Relaxed point defects in Au3Pd4 (R-3m)

Each is one defect in a periodic cell, named by the atoms that it adds and removes. Nearby atoms may have rearranged, and its site needn't be the most stable one. Unless it was free, the lattice is the bulk crystal's, which may come from another functional.

One interstitial C atom (Au27CPd36, net moment 7 μB), relaxed in r2SCAN with the lattice free:
64
Lattice="8.5122 0 0 -12.7682 -7.3753 -0.0263 25.5365 6.498 -16.2349" pbc="T T T"
Au 25.54 6.496 -16.232
Au 31.21 6.496 -16.232
Au 14.19 -0.03 -13.78
Au 17.024 -0.03 -13.78
Au 19.863 -0.028 -13.8
Au 18.444 2.427 -13.798
Au 21.282 2.427 -13.798
Au 24.119 2.426 -13.774
Au 22.697 4.883 -13.783
Au 25.542 4.883 -13.783
Au 28.375 4.886 -13.79
Pd 8.507 -1.673 -11.49
Pd 11.351 -1.667 -11.531
Pd 14.195 -1.673 -11.49
Pd 12.768 0.801 -11.482
Pd 15.607 0.792 -11.453
Pd 18.446 0.801 -11.482
Pd 17.035 3.247 -11.473
Pd 19.863 3.249 -11.497
Pd 22.691 3.247 -11.473
Pd 2.839 -3.338 -9.287
Pd 5.706 -3.323 -9.279
Pd 8.484 -3.323 -9.279
Pd 9.904 -0.832 -9.277
Pd 12.797 -0.832 -9.277
Pd 11.351 1.644 -9.262
Pd 7.095 -0.849 -9.243
Pd 14.186 1.612 -9.234
Pd 17.028 1.612 -9.234
C 11.351 -1.67 -8.14
Pd 4.285 -2.508 -7.003
Pd 7.095 -2.491 -7.037
Pd 9.904 -2.508 -7.003
Pd 8.484 -0.017 -7.002
Pd 11.351 -0.002 -6.994
Pd 14.218 -0.017 -7.002
Pd 12.772 2.423 -7.02
Pd 15.607 2.392 -6.993
Pd 18.442 2.423 -7.02
Pd -1.417 -4.132 -4.828
Pd 1.422 -4.141 -4.799
Pd 4.255 -4.141 -4.799
Pd 5.683 -1.667 -4.79
Pd 8.507 -1.667 -4.79
Pd 7.095 0.786 -4.757
Pd 9.923 0.789 -4.781
Pd 12.779 0.789 -4.781
Pd 2.839 -1.673 -4.75
Au -7.093 -5.767 -2.482
Au -4.254 -5.767 -2.482
Au -1.417 -5.766 -2.506
Au -2.834 -3.31 -2.5
Au -0.001 -3.31 -2.5
Au 2.839 -3.312 -2.481
Au 7.095 -0.85 -2.465
Au 1.416 -0.847 -2.471
Au 4.261 -0.847 -2.471
Au -5.673 -4.919 -0.023
Au -2.833 -4.919 -0.023
Au -0.001 -4.919 -0.023
Au -1.417 -2.463 -0.017
Au 1.418 -2.46 -0.022
Au 4.26 -2.46 -0.022
Au 2.839 0.001 -0.003
